Relaxed crystal structures

TmRh6P4 (P-6), relaxed in r2SCAN:
{"group": "P-6", "cell": {"a": 6.957, "c": 3.734}, "sites": [["Tm", "1a", 0, 0, 0], ["Rh", "3j", 0.4945, 0.0652, 0], ["Rh", "3k", 0.1748, 0.7819, 0.5], ["P", "1c", "1/3", "2/3", 0], ["P", "3k", 0.3683, 0.171, 0.5]]}

Rh4P3Te5 (R3), relaxed in r2SCAN:
{"group": "R3", "cell": {"a": 8.812, "c": 10.547}, "sites": [["Rh", "3a", 0, 0, 0.98], ["Rh", "9b", 0.1895, 0.8531, 0.3371], ["P", "9b", 0.9097, 0.325, 0.2058], ["Te", "3a", 0, 0, 0.3709], ["Te", "3a", 0, 0, 0.6337], ["Te", "9b", 0.7519, 0.0079, 0.1234]]}

Rh4As2P3Te3 (R3), relaxed in r2SCAN:
{"group": "R3", "cell": {"a": 8.531, "c": 10.466}, "sites": [["Rh", "3a", 0, 0, 0.98], ["Rh", "9b", 0.1903, 0.8541, 0.3346], ["P", "9b", 0.9106, 0.3273, 0.203], ["As", "3a", 0, 0, 0.386], ["As", "3a", 0, 0, 0.6184], ["Te", "9b", 0.7504, 0.0063, 0.1247]]}

Rh4P3Te5 (Pm), relaxed in r2SCAN:
{"group": "Pm", "cell": {"a": 6.188, "b": 7.792, "c": 5.091, "beta": 88.87}, "sites": [["Rh", "1a", 0.99, 0, 0.015], ["Rh", "1b", 0.0102, 0.5, 0.0316], ["Rh", "2c", 0.5138, 0.2633, 0.4676], ["Te", "1a", 0.3702, 0, 0.1992], ["P", "1b", 0.3735, 0.5, 0.2147], ["Te", "1a", 0.6397, 0, 0.7559], ["Te", "1b", 0.6257, 0.5, 0.8055], ["P", "2c", 0.8729, 0.2571, 0.2772], ["Te", "2c", 0.1193, 0.2541, 0.69]]}

Rh4P5Te3 (R3), relaxed in r2SCAN:
{"group": "R3", "cell": {"a": 8.401, "c": 10.465}, "sites": [["Rh", "3a", 0, 0, 0.98], ["Rh", "9b", 0.1901, 0.8529, 0.3342], ["P", "9b", 0.911, 0.3286, 0.2024], ["P", "3a", 0, 0, 0.3949], ["P", "3a", 0, 0, 0.6098], ["Te", "9b", 0.75, 0.0053, 0.1255]]}

Rh4As2P3Te3 (P1), relaxed in r2SCAN:
{"group": "P1", "cell": {"a": 6.04, "b": 6.051, "c": 6.037, "alpha": 90, "beta": 89.97, "gamma": 90.11}, "sites": [["Rh", "1a", 0, 0, 0], ["Rh", "1a", 0.4954, 0.017, 0.4534], ["Rh", "1a", 0.0213, 0.5513, 0.4986], ["Rh", "1a", 0.4965, 0.5505, -0.0202], ["As", "1a", 0.3928, 0.4174, 0.3656], ["As", "1a", 0.6256, 0.648, 0.5963], ["P", "1a", 0.1342, 0.6556, 0.8626], ["Te", "1a", 0.8935, 0.4171, 0.1028], ["P", "1a", 0.6274, 0.8978, 0.1028], ["Te", "1a", 0.3899, 0.1408, 0.8646], ["Te", "1a", 0.8933, 0.1373, 0.5944], ["P", "1a", 0.1357, 0.8982, 0.3561]]}

RhGeP (P21/c), relaxed in r2SCAN:
{"group": "P2_1/c", "cell": {"a": 6.14, "b": 6.087, "c": 6.13, "beta": 124.47}, "sites": [["Rh", "4e", 0.2641, 0.9914, 0.2483], ["P", "4e", 0.3312, 0.6273, 0.154], ["Ge", "4e", 0.1677, 0.3687, 0.3189]]}

RhSbP (P21/c), relaxed in r2SCAN:
{"group": "P2_1/c", "cell": {"a": 6.242, "b": 6.197, "c": 6.259, "beta": 113.5}, "sites": [["Rh", "4e", 0.2942, 0.984, 0.2968], ["P", "4e", 0.3513, 0.6363, 0.1727], ["Sb", "4e", 0.1578, 0.3763, 0.3598]]}

Rh2SnSbP2 (P21), relaxed in r2SCAN:
{"group": "P2_1", "cell": {"a": 6.17, "b": 6.263, "c": 6.207, "beta": 111.24}, "sites": [["Rh", "2a", 0.2936, 0.985, 0.0494], ["Rh", "2a", 0.6928, 0.0228, 0.452], ["P", "2a", 0.3538, 0.6419, 0.9217], ["P", "2a", 0.6553, 0.3596, 0.5848], ["Sb", "2a", 0.1549, 0.3788, 0.1127], ["Sn", "2a", 0.8475, 0.6306, 0.3903]]}
